Relaxed structures from a DFT study of Zn substituting for Al at the Σ5 (210)[001] symmetric tilt grain boundary in L12 Al3Sc

They can include metastable forms and reference structures, such as a clean host or a free molecule. Learned potentials proposed many of the starting structures, and made any amorphous part.

A periodic cell (Al80Sc27Zn), relaxed in r2SCAN:
108
Lattice="12.2598 0 0 0 12.2598 0 0 0 12.2598" pbc="T T T"
Sc 4.08 0.001 0.007
Sc 8.173 0.001 0.007
Al 2.026 2.043 0.017
Al 6.127 2.042 0.006
Al 10.227 2.042 0.017
Sc 4.08 4.084 0.007
Sc 8.173 4.084 0.007
Al 2.039 6.128 0.007
Al 6.126 6.127 0.008
Al 10.214 6.128 0.007
Sc 4.083 8.172 0.006
Sc 8.17 8.172 0.006
Sc 12.257 8.172 0.007
Al 2.039 10.217 0.007
Al 6.127 10.218 0.007
Al 10.214 10.217 0.007
Al 2.026 0.011 2.049
Al 6.127 0 2.049
Al 10.227 0.011 2.049
Al 4.091 2.043 2.049
Al 8.162 2.042 2.049
Zn 12.257 2.042 2.049
Al 2.026 4.074 2.049
Al 6.126 4.085 2.049
Al 10.228 4.074 2.049
Al 4.079 6.126 2.049
Al 8.175 6.126 2.049
Al 12.257 6.124 2.049
Al 2.04 8.172 2.049
Al 6.127 8.172 2.049
Al 10.214 8.172 2.049
Al 4.078 10.219 2.049
Al 8.175 10.218 2.049
Al 12.257 10.221 2.049
Sc 4.08 0.001 4.09
Sc 8.173 0.001 4.09
Al 2.026 2.042 4.08
Al 6.126 2.042 4.091
Al 10.227 2.042 4.081
Sc 4.08 4.084 4.09
Sc 8.173 4.084 4.09
Sc 12.256 4.093 4.099
Al 2.039 6.128 4.091
Al 6.127 6.127 4.09
Al 10.214 6.128 4.091
Sc 4.083 8.172 4.092
Sc 8.17 8.172 4.091
Sc 12.256 8.172 4.091
Al 2.039 10.217 4.091
Al 6.127 10.218 4.09
Al 10.214 10.217 4.091
Sc 12.257 12.252 4.099
Al 2.039 0.001 6.134
Al 6.126 0.001 6.133
Al 10.214 0 6.134
Al 4.079 2.042 6.133
Al 8.175 2.042 6.133
Al 12.256 2.042 6.13
Al 2.039 4.085 6.134
Al 6.126 4.084 6.133
Al 10.214 4.084 6.134
Al 4.083 6.128 6.135
Al 8.17 6.128 6.135
Al 12.257 6.13 6.136
Al 2.041 8.172 6.135
Al 6.127 8.172 6.134
Al 10.213 8.172 6.135
Al 4.083 10.217 6.134
Al 8.17 10.217 6.135
Al 12.256 10.215 6.136
Sc 4.083 -0.001 8.179
Sc 8.17 -0.001 8.178
Sc 12.257 0 8.179
Al 2.04 2.043 8.179
Al 6.127 2.042 8.179
Al 10.214 2.042 8.179
Sc 4.083 4.085 8.179
Sc 8.17 4.085 8.179
Sc 12.256 4.085 8.179
Al 2.041 6.129 8.179
Al 6.127 6.128 8.179
Al 10.213 6.129 8.179
Sc 4.086 8.172 8.179
Sc 8.167 8.172 8.178
Sc 12.257 8.172 8.179
Al 2.041 10.216 8.179
Al 6.127 10.216 8.179
Al 10.213 10.216 8.178
Al 2.039 0.001 10.223
Al 6.127 0.001 10.224
Al 10.214 0 10.223
Al 4.079 2.042 10.225
Al 8.175 2.042 10.225
Al 12.257 2.042 10.227
Al 2.039 4.085 10.223
Al 6.127 4.084 10.224
Al 10.214 4.084 10.223
Al 4.083 6.128 10.223
Al 8.17 6.128 10.223
Al 12.257 6.13 10.221
Al 2.041 8.172 10.222
Al 6.127 8.172 10.223
Al 10.213 8.172 10.222
Al 4.083 10.217 10.223
Al 8.17 10.217 10.223
Al 12.256 10.215 10.221
Sc 12.257 4.092 12.258
Sc 12.257 12.252 12.258

A periodic cell (Al125Sc42Zn), relaxed in r2SCAN with the first 24 atoms held:
168
Lattice="12.2598 0 0 0 9.1379 0 0 0 26.415" pbc="T T T"
Al 2.043 1.541 0.216
Al 6.13 1.541 0.216
Al 10.217 1.541 0.216
Sc 0 8.482 0.871
Sc 4.087 8.482 0.871
Sc 8.173 8.482 0.871
Al 2.043 4.019 1.262
Al 6.13 4.019 1.262
Al 10.217 4.019 1.262
Al 0 2.273 1.929
Al 4.087 2.273 1.929
Al 8.173 2.273 1.929
Al 0 6.841 24.487
Al 4.087 6.841 24.487
Al 8.173 6.841 24.487
Al 2.043 8.588 25.153
Al 6.13 8.588 25.153
Al 10.217 8.588 25.153
Sc 0 3.913 25.544
Sc 4.087 3.913 25.544
Sc 8.173 3.913 25.544
Al 2.043 6.11 26.199
Al 6.13 6.11 26.199
Al 10.217 6.11 26.199
Al 2.045 6.922 2.257
Al 6.132 6.922 2.257
Al 10.219 6.922 2.257
Al 2.044 0.461 2.865
Al 6.13 0.461 2.864
Al 10.218 0.461 2.864
Sc 0.001 5.025 2.978
Sc 4.087 5.025 2.978
Sc 8.174 5.025 2.977
Al 0 7.794 3.832
Al 4.086 7.794 3.832
Al 8.173 7.793 3.832
Al 2.042 3.198 3.888
Al 6.128 3.198 3.886
Al 10.216 3.198 3.886
Sc 0 1.384 4.754
Sc 4.084 1.384 4.754
Sc 8.172 1.385 4.751
Al 2.043 5.925 4.817
Al 6.13 5.924 4.817
Al 10.216 5.924 4.817
Al -0.001 4.108 5.713
Al 4.085 4.108 5.713
Al 8.172 4.109 5.712
Al 2.042 8.684 5.657
Al 6.128 8.685 5.657
Al 10.216 8.685 5.657
Al 2.043 2.28 6.616
Al 6.128 2.282 6.61
Al 10.217 2.282 6.61
Sc 0.001 6.853 6.609
Sc 4.084 6.853 6.609
Sc 8.173 6.854 6.609
Al 0.005 0.454 7.522
Al 4.081 0.454 7.522
Al 8.173 0.456 7.509
Al 2.043 5.019 7.565
Al 6.13 5.018 7.56
Al 10.216 5.018 7.56
Al 2.042 7.784 8.415
Al 6.125 7.782 8.405
Al 10.219 7.781 8.405
Sc 0.001 3.18 8.468
Sc 4.085 3.179 8.468
Sc 8.173 3.18 8.467
Al 6.124 1.364 9.329
Al 10.223 1.364 9.329
Al 2.043 1.364 9.368
Al 4.091 5.909 9.377
Al 8.172 5.912 9.378
Al 12.253 5.909 9.378
Sc 8.172 8.681 10.246
Al 2.041 4.1 10.344
Al 6.126 4.1 10.347
Al 10.217 4.1 10.347
Sc 0.008 8.67 10.277
Sc 4.076 8.67 10.277
Al 2.04 6.739 10.936
Al 6.129 6.776 10.951
Al 10.212 6.776 10.951
Al 0.013 2.288 11.292
Al 4.07 2.289 11.293
Al 8.171 2.306 11.283
Zn 2.044 0.62 11.947
Al 6.13 0.581 11.944
Al 10.215 0.581 11.944
Sc 4.093 5.214 12.323
Sc 8.172 5.221 12.329
Sc 12.252 5.214 12.323
Al 2.039 3.029 13.009
Al 6.12 3.047 12.997
Al 10.217 3.047 12.997
Al 2.042 7.68 13.35
Al 6.127 7.627 13.408
Al 10.222 7.628 13.408
Sc 4.09 0.709 14.069
Sc 8.173 0.692 14.074
Sc 12.255 0.71 14.069
Al 2.044 5.182 14.429
Al 6.131 5.156 14.457
Al 10.216 5.157 14.457
Al 0.008 6.902 15.103
Al 4.077 6.902 15.103
Al 8.172 6.893 15.121
Al 2.044 2.23 15.468
Al 6.131 2.237 15.463
Al 10.216 2.237 15.463
Al 2.045 8.703 16.045
Al 6.13 8.703 16.059
Al 10.221 8.704 16.059
Sc 0.005 4.139 16.157
Sc 4.083 4.14 16.158
Sc 8.173 4.138 16.171
Al -0.001 1.368 17.029
Al 4.088 1.368 17.029
Al 8.174 1.367 17.032
Al 2.045 5.962 17.068
Al 6.129 5.961 17.078
Al 10.22 5.961 17.079
Sc 0.002 7.772 17.938
Sc 4.085 7.772 17.938
Sc 8.174 7.773 17.942
Al 2.044 3.236 18.008
Al 6.128 3.235 18.012
Al 10.218 3.235 18.012
Al 2.044 0.472 18.844
Al 6.13 0.472 18.848
Al 10.217 0.472 18.848
Al 0.001 5.045 18.9
Al 4.085 5.045 18.9
Al 8.172 5.045 18.905
Sc 0.001 2.302 19.804
Sc 4.086 2.302 19.804
Sc 8.173 2.302 19.806
Al 2.043 6.87 19.8
Al 6.129 6.87 19.803
Al 10.217 6.87 19.802
Al 0.001 8.694 20.7
Al 4.086 8.694 20.7
Al 8.173 8.694 20.701
Al 2.043 4.13 20.759
Al 6.129 4.13 20.76
Al 10.216 4.13 20.76
Al 2.043 1.369 21.597
Al 6.129 1.369 21.598
Al 10.216 1.369 21.598
Sc 0 5.965 21.663
Sc 4.085 5.966 21.663
Sc 8.172 5.966 21.664
Al 2.042 7.778 22.527
Al 6.128 7.777 22.528
Al 10.215 7.777 22.528
Al -0.001 3.233 22.582
Al 4.086 3.233 22.582
Al 8.172 3.233 22.583
Sc 0 0.462 23.438
Sc 4.086 0.462 23.438
Sc 8.173 0.462 23.438
Al 2.04 5.034 23.55
Al 6.127 5.034 23.55
Al 10.213 5.034 23.55
Al 2.043 2.36 24.159
Al 6.129 2.36 24.159
Al 10.216 2.36 24.159

A periodic cell (Al125Sc42Zn), relaxed in r2SCAN with the first 24 atoms held:
168
Lattice="12.2598 0 0 0 9.1379 0 0 0 26.415" pbc="T T T"
Al 2.043 1.541 0.216
Al 6.13 1.541 0.216
Al 10.217 1.541 0.216
Sc 0 8.482 0.871
Sc 4.087 8.482 0.871
Sc 8.173 8.482 0.871
Al 2.043 4.019 1.262
Al 6.13 4.019 1.262
Al 10.217 4.019 1.262
Al 0 2.273 1.929
Al 4.087 2.273 1.929
Al 8.173 2.273 1.929
Al 0 6.841 24.487
Al 4.087 6.841 24.487
Al 8.173 6.841 24.487
Al 2.043 8.588 25.153
Al 6.13 8.588 25.153
Al 10.217 8.588 25.153
Sc 0 3.913 25.544
Sc 4.087 3.913 25.544
Sc 8.173 3.913 25.544
Al 2.043 6.11 26.199
Al 6.13 6.11 26.199
Al 10.217 6.11 26.199
Al 2.045 6.924 2.257
Al 6.132 6.925 2.256
Al 10.218 6.925 2.257
Al 2.044 0.464 2.864
Al 6.13 0.464 2.864
Al 10.217 0.464 2.863
Sc 0.001 5.028 2.976
Sc 4.087 5.028 2.976
Sc 8.174 5.028 2.976
Al 0 7.797 3.832
Al 4.086 7.797 3.832
Al 8.173 7.798 3.831
Al 2.042 3.203 3.887
Al 6.128 3.203 3.887
Al 10.215 3.203 3.886
Sc 0 1.39 4.749
Sc 4.085 1.39 4.75
Sc 8.172 1.391 4.749
Al 2.043 5.928 4.818
Al 6.129 5.93 4.817
Al 10.217 5.93 4.817
Al -0.001 4.114 5.713
Al 4.085 4.114 5.713
Al 8.172 4.116 5.712
Al 2.042 8.691 5.656
Al 6.128 8.692 5.655
Al 10.217 8.692 5.655
Al 2.043 2.29 6.611
Al 6.127 2.291 6.609
Al 10.218 2.291 6.609
Sc 0.001 6.859 6.61
Sc 4.085 6.859 6.61
Sc 8.172 6.861 6.607
Al 0.003 0.466 7.512
Al 4.083 0.466 7.512
Al 8.173 0.467 7.505
Al 2.043 5.026 7.566
Al 6.129 5.027 7.562
Al 10.217 5.027 7.563
Al 2.042 7.793 8.406
Al 6.125 7.793 8.4
Al 10.219 7.793 8.4
Sc 0.003 3.191 8.471
Sc 4.083 3.191 8.471
Sc 8.173 3.191 8.467
Al 2.043 1.379 9.338
Al 6.125 1.38 9.331
Al 10.222 1.38 9.331
Al 4.086 5.921 9.386
Al 8.172 5.922 9.379
Al 12.258 5.921 9.386
Sc 8.172 8.693 10.236
Sc 0.008 8.694 10.258
Sc 4.075 8.694 10.258
Al 2.041 4.105 10.38
Al 6.128 4.116 10.351
Al 10.214 4.117 10.351
Al 2.04 6.777 10.946
Al 6.129 6.796 10.949
Al 10.212 6.795 10.949
Al 0.001 2.32 11.306
Al 4.081 2.32 11.306
Al 8.171 2.31 11.284
Al 6.132 0.571 11.945
Al 10.212 0.572 11.946
Al 2.043 0.63 11.992
Sc 8.172 5.241 12.337
Sc 4.103 5.258 12.342
Sc 12.242 5.259 12.342
Al 6.127 3.043 12.996
Al 10.21 3.043 12.996
Zn 2.036 3.058 12.951
Al 2.043 7.606 13.399
Al 6.132 7.606 13.416
Al 10.214 7.607 13.416
Sc 4.11 0.647 14.082
Sc 12.234 0.648 14.082
Sc 8.172 0.667 14.079
Al 2.043 5.077 14.435
Al 6.135 5.135 14.472
Al 10.211 5.135 14.472
Al 0.008 6.861 15.12
Al 4.076 6.861 15.12
Al 8.172 6.875 15.135
Al 2.043 2.25 15.377
Al 6.132 2.222 15.463
Al 10.214 2.221 15.463
Al 2.045 8.699 16.049
Al 6.132 8.685 16.066
Al 10.217 8.685 16.066
Sc 4.094 4.124 16.18
Sc 8.173 4.121 16.183
Sc 12.252 4.123 16.18
Al 0.014 1.358 17.016
Al 4.072 1.359 17.016
Al 8.173 1.352 17.035
Al 2.044 5.944 17.066
Al 6.132 5.948 17.09
Al 10.216 5.947 17.09
Sc 0.003 7.761 17.937
Sc 4.083 7.761 17.937
Sc 8.173 7.761 17.95
Al 2.043 3.212 17.994
Al 6.13 3.22 18.018
Al 10.216 3.22 18.018
Al 2.043 0.458 18.848
Al 6.127 0.461 18.848
Al 10.22 0.461 18.848
Al 0.002 5.034 18.908
Al 4.082 5.034 18.908
Al 8.172 5.034 18.913
Sc 0.002 2.291 19.801
Sc 4.083 2.291 19.801
Sc 8.173 2.291 19.809
Al 2.043 6.861 19.801
Al 6.127 6.861 19.807
Al 10.218 6.861 19.807
Al 0.001 8.686 20.7
Al 4.086 8.686 20.7
Al 8.173 8.686 20.703
Al 2.042 4.12 20.759
Al 6.128 4.121 20.764
Al 10.217 4.12 20.764
Al 2.042 1.363 21.597
Al 6.127 1.361 21.598
Al 10.218 1.361 21.598
Sc 0 5.958 21.665
Sc 4.084 5.958 21.665
Sc 8.172 5.959 21.668
Al 2.041 7.772 22.528
Al 6.127 7.772 22.53
Al 10.215 7.771 22.53
Al 0 3.227 22.582
Al 4.085 3.227 22.582
Al 8.172 3.227 22.585
Sc 0 0.457 23.436
Sc 4.085 0.457 23.436
Sc 8.173 0.457 23.436
Al 2.04 5.029 23.55
Al 6.126 5.029 23.551
Al 10.214 5.029 23.551
Al 2.042 2.356 24.159
Al 6.128 2.356 24.159
Al 10.216 2.356 24.159

A periodic cell (Al125Sc42Zn), relaxed in r2SCAN with the first 24 atoms held:
168
Lattice="12.2598 0 0 0 9.1379 0 0 0 26.415" pbc="T T T"
Al 2.043 1.541 0.216
Al 6.13 1.541 0.216
Al 10.217 1.541 0.216
Sc 0 8.482 0.871
Sc 4.087 8.482 0.871
Sc 8.173 8.482 0.871
Al 2.043 4.019 1.262
Al 6.13 4.019 1.262
Al 10.217 4.019 1.262
Al 0 2.273 1.929
Al 4.087 2.273 1.929
Al 8.173 2.273 1.929
Al 0 6.841 24.487
Al 4.087 6.841 24.487
Al 8.173 6.841 24.487
Al 2.043 8.588 25.153
Al 6.13 8.588 25.153
Al 10.217 8.588 25.153
Sc 0 3.913 25.544
Sc 4.087 3.913 25.544
Sc 8.173 3.913 25.544
Al 2.043 6.11 26.199
Al 6.13 6.11 26.199
Al 10.217 6.11 26.199
Al 2.045 6.925 2.257
Al 6.132 6.924 2.257
Al 10.218 6.924 2.257
Al 2.044 0.462 2.865
Al 6.13 0.463 2.864
Al 10.217 0.463 2.864
Sc 0 5.027 2.974
Sc 4.087 5.027 2.974
Sc 8.174 5.027 2.977
Al 0 7.795 3.832
Al 4.086 7.795 3.832
Al 8.173 7.796 3.832
Al 2.042 3.201 3.886
Al 6.128 3.2 3.886
Al 10.215 3.201 3.886
Sc 0 1.386 4.752
Sc 4.085 1.386 4.752
Sc 8.172 1.388 4.75
Al 2.043 5.928 4.814
Al 6.129 5.928 4.817
Al 10.217 5.928 4.817
Al 4.086 4.112 5.71
Al 8.172 4.114 5.712
Al 12.258 4.113 5.71
Al 2.042 8.687 5.663
Al 6.128 8.689 5.657
Al 10.217 8.689 5.657
Al 2.043 2.287 6.609
Al 6.128 2.288 6.609
Al 10.218 2.288 6.609
Sc 0.003 6.857 6.609
Sc 4.083 6.857 6.609
Sc 8.173 6.858 6.609
Al 0.006 0.459 7.519
Al 4.081 0.459 7.519
Al 8.174 0.462 7.508
Al 2.043 5.018 7.55
Al 6.126 5.029 7.566
Al 10.221 5.029 7.566
Al 2.042 7.769 8.435
Al 6.123 7.789 8.404
Al 10.222 7.789 8.404
Sc 0.003 3.189 8.466
Sc 4.084 3.188 8.466
Sc 8.173 3.188 8.464
Al 2.044 1.373 9.336
Al 6.125 1.374 9.326
Al 10.222 1.374 9.326
Al 0.021 5.926 9.396
Al 4.064 5.926 9.396
Al 8.172 5.92 9.378
Sc 8.172 8.689 10.244
Al 6.126 4.116 10.344
Al 10.216 4.116 10.344
Sc 0.007 8.683 10.272
Sc 4.077 8.683 10.272
Al 2.042 4.129 10.352
Zn 2.041 6.747 10.926
Al 6.124 6.783 10.946
Al 10.217 6.783 10.945
Al 4.086 2.321 11.282
Al 8.171 2.315 11.28
Al 12.257 2.321 11.283
Al 6.131 0.584 11.942
Al 10.214 0.584 11.942
Al 2.043 0.621 11.953
Sc 4.088 5.239 12.334
Sc 8.172 5.235 12.332
Sc 12.257 5.24 12.334
Al 2.039 3.068 12.999
Al 6.124 3.051 12.996
Al 10.214 3.051 12.997
Al 2.043 7.602 13.316
Al 6.13 7.622 13.404
Al 10.217 7.622 13.405
Sc 4.093 0.69 14.068
Sc 8.173 0.687 14.07
Sc 12.253 0.69 14.068
Al 2.044 5.165 14.455
Al 6.131 5.151 14.462
Al 10.216 5.151 14.462
Al 0.005 6.893 15.107
Al 4.08 6.893 15.107
Al 8.172 6.888 15.123
Al 2.044 2.225 15.459
Al 6.132 2.232 15.462
Al 10.216 2.232 15.462
Al 2.046 8.689 16.035
Al 6.131 8.696 16.058
Al 10.22 8.696 16.058
Sc 0.003 4.132 16.166
Sc 4.084 4.133 16.166
Sc 8.173 4.133 16.174
Al 0.001 1.361 17.027
Al 4.087 1.361 17.027
Al 8.173 1.361 17.031
Al 2.045 5.954 17.08
Al 6.13 5.955 17.082
Al 10.219 5.955 17.082
Sc 0.002 7.768 17.938
Sc 4.085 7.767 17.938
Sc 8.174 7.767 17.943
Al 2.043 3.228 18.009
Al 6.129 3.228 18.013
Al 10.218 3.228 18.013
Al 2.044 0.465 18.844
Al 6.129 0.466 18.849
Al 10.218 0.466 18.848
Al 0 5.04 18.904
Al 4.085 5.04 18.904
Al 8.172 5.04 18.907
Sc 0.001 2.296 19.804
Sc 4.086 2.296 19.804
Sc 8.173 2.296 19.806
Al 2.043 6.867 19.802
Al 6.128 6.865 19.804
Al 10.217 6.866 19.804
Al 0.001 8.69 20.7
Al 4.086 8.69 20.7
Al 8.173 8.69 20.702
Al 2.043 4.125 20.76
Al 6.129 4.125 20.761
Al 10.216 4.125 20.761
Al 2.043 1.365 21.597
Al 6.129 1.365 21.598
Al 10.217 1.365 21.598
Sc 0 5.962 21.664
Sc 4.085 5.962 21.665
Sc 8.172 5.962 21.665
Al 2.042 7.774 22.528
Al 6.128 7.774 22.528
Al 10.215 7.774 22.528
Al -0.001 3.23 22.583
Al 4.086 3.23 22.583
Al 8.172 3.23 22.583
Sc 0 0.459 23.436
Sc 4.086 0.459 23.437
Sc 8.173 0.459 23.437
Al 6.127 5.031 23.55
Al 2.041 5.032 23.55
Al 10.214 5.032 23.55
Al 2.042 2.357 24.159
Al 6.129 2.357 24.159
Al 10.216 2.358 24.159

A periodic cell (Al125Sc42Zn), relaxed in r2SCAN with the first 24 atoms held:
168
Lattice="12.2598 0 0 0 9.1379 0 0 0 26.415" pbc="T T T"
Al 2.043 1.541 0.216
Al 6.13 1.541 0.216
Al 10.217 1.541 0.216
Sc 0 8.482 0.871
Sc 4.087 8.482 0.871
Sc 8.173 8.482 0.871
Al 2.043 4.019 1.262
Al 6.13 4.019 1.262
Al 10.217 4.019 1.262
Al 0 2.273 1.929
Al 4.087 2.273 1.929
Al 8.173 2.273 1.929
Al 0 6.841 24.487
Al 4.087 6.841 24.487
Al 8.173 6.841 24.487
Al 2.043 8.588 25.153
Al 6.13 8.588 25.153
Al 10.217 8.588 25.153
Sc 0 3.913 25.544
Sc 4.087 3.913 25.544
Sc 8.173 3.913 25.544
Al 2.043 6.11 26.199
Al 6.13 6.11 26.199
Al 10.217 6.11 26.199
Al 2.046 6.924 2.256
Al 6.132 6.924 2.256
Al 10.218 6.924 2.256
Al 2.044 0.463 2.862
Al 6.13 0.463 2.863
Al 10.216 0.463 2.862
Sc 0 5.028 2.975
Sc 4.088 5.028 2.975
Sc 8.173 5.028 2.975
Al 0 7.797 3.83
Al 4.087 7.797 3.831
Al 8.173 7.797 3.831
Al 2.042 3.202 3.884
Al 6.128 3.202 3.886
Al 10.214 3.202 3.884
Sc 4.086 1.389 4.749
Sc 8.171 1.389 4.749
Sc 12.259 1.389 4.746
Al 2.044 5.929 4.814
Al 6.13 5.929 4.816
Al 10.215 5.929 4.814
Al 4.085 4.113 5.712
Al 8.171 4.113 5.712
Al 12.258 4.113 5.708
Al 2.043 8.69 5.651
Al 6.129 8.691 5.656
Al 10.215 8.69 5.651
Al 2.042 2.289 6.605
Al 6.129 2.289 6.61
Al 10.216 2.289 6.606
Sc -0.001 6.858 6.606
Sc 4.086 6.858 6.608
Sc 8.172 6.858 6.608
Al 0 0.465 7.505
Al 4.086 0.464 7.509
Al 8.174 0.464 7.508
Al 2.042 5.024 7.559
Al 6.13 5.024 7.564
Al 10.217 5.024 7.56
Sc -0.001 3.189 8.45
Al 2.042 7.788 8.397
Al 6.129 7.789 8.404
Al 10.215 7.788 8.397
Sc 4.082 3.187 8.47
Sc 8.176 3.187 8.47
Al 2.032 1.379 9.329
Al 6.13 1.376 9.329
Al 10.228 1.379 9.329
Al 4.085 5.917 9.383
Al 8.172 5.917 9.383
Al 12.258 5.91 9.379
Sc 4.077 8.691 10.249
Sc 8.179 8.691 10.249
Sc 12.258 8.671 10.233
Al 2.017 4.097 10.354
Al 6.128 4.11 10.351
Al 10.237 4.098 10.354
Al 2.04 6.782 10.946
Al 10.214 6.782 10.946
Al 6.127 6.786 10.955
Al 4.076 2.309 11.292
Al 8.179 2.309 11.291
Zn 12.257 2.307 11.301
Al 2.012 0.59 11.937
Al 6.129 0.576 11.943
Al 10.246 0.59 11.936
Sc 4.079 5.222 12.331
Sc 8.18 5.221 12.331
Sc -0.001 5.276 12.347
Al 1.975 3.046 12.986
Al 6.125 3.045 12.994
Al 10.275 3.046 12.986
Al 2.044 7.625 13.405
Al 6.13 7.622 13.416
Al 10.215 7.625 13.405
Sc -0.001 0.677 14.086
Sc 4.08 0.688 14.067
Sc 8.178 0.688 14.067
Al 2.046 5.145 14.462
Al 6.13 5.148 14.46
Al 10.214 5.145 14.463
Al 4.085 6.886 15.125
Al 8.172 6.886 15.125
Al 12.259 6.883 15.126
Al 2.044 2.233 15.458
Al 6.13 2.227 15.46
Al 10.216 2.232 15.458
Al 2.046 8.695 16.062
Al 6.132 8.695 16.061
Al 10.218 8.695 16.063
Sc 0 4.129 16.171
Sc 4.089 4.13 16.175
Sc 8.171 4.13 16.175
Al 0 1.361 17.033
Al 4.085 1.36 17.029
Al 8.174 1.36 17.03
Al 2.044 5.952 17.085
Al 6.131 5.954 17.084
Al 10.217 5.952 17.085
Sc 0 7.766 17.946
Sc 4.086 7.766 17.947
Sc 8.173 7.766 17.947
Al 2.043 3.225 18.014
Al 6.13 3.226 18.015
Al 10.217 3.225 18.014
Al 2.043 0.465 18.852
Al 6.13 0.465 18.851
Al 10.217 0.465 18.851
Al -0.001 5.038 18.909
Al 4.086 5.038 18.909
Al 8.172 5.038 18.909
Sc -0.001 2.295 19.808
Sc 4.086 2.295 19.807
Sc 8.173 2.295 19.807
Al 2.042 6.864 19.807
Al 6.129 6.864 19.807
Al 10.216 6.864 19.807
Al 0 8.689 20.705
Al 4.087 8.689 20.704
Al 8.173 8.689 20.704
Al 2.042 4.124 20.764
Al 6.129 4.124 20.764
Al 10.216 4.124 20.764
Al 2.043 1.365 21.6
Al 6.129 1.365 21.6
Al 10.216 1.365 21.6
Sc -0.001 5.961 21.667
Sc 4.086 5.961 21.667
Sc 8.172 5.961 21.667
Al 2.041 7.774 22.53
Al 6.128 7.774 22.53
Al 10.214 7.774 22.53
Al -0.001 3.229 22.585
Al 4.086 3.229 22.585
Al 8.172 3.229 22.585
Sc 0 0.46 23.439
Sc 4.086 0.459 23.439
Sc 8.173 0.459 23.439
Al 2.04 5.031 23.551
Al 6.127 5.031 23.551
Al 10.213 5.031 23.552
Al 2.042 2.358 24.16
Al 6.129 2.357 24.16
Al 10.215 2.358 24.16
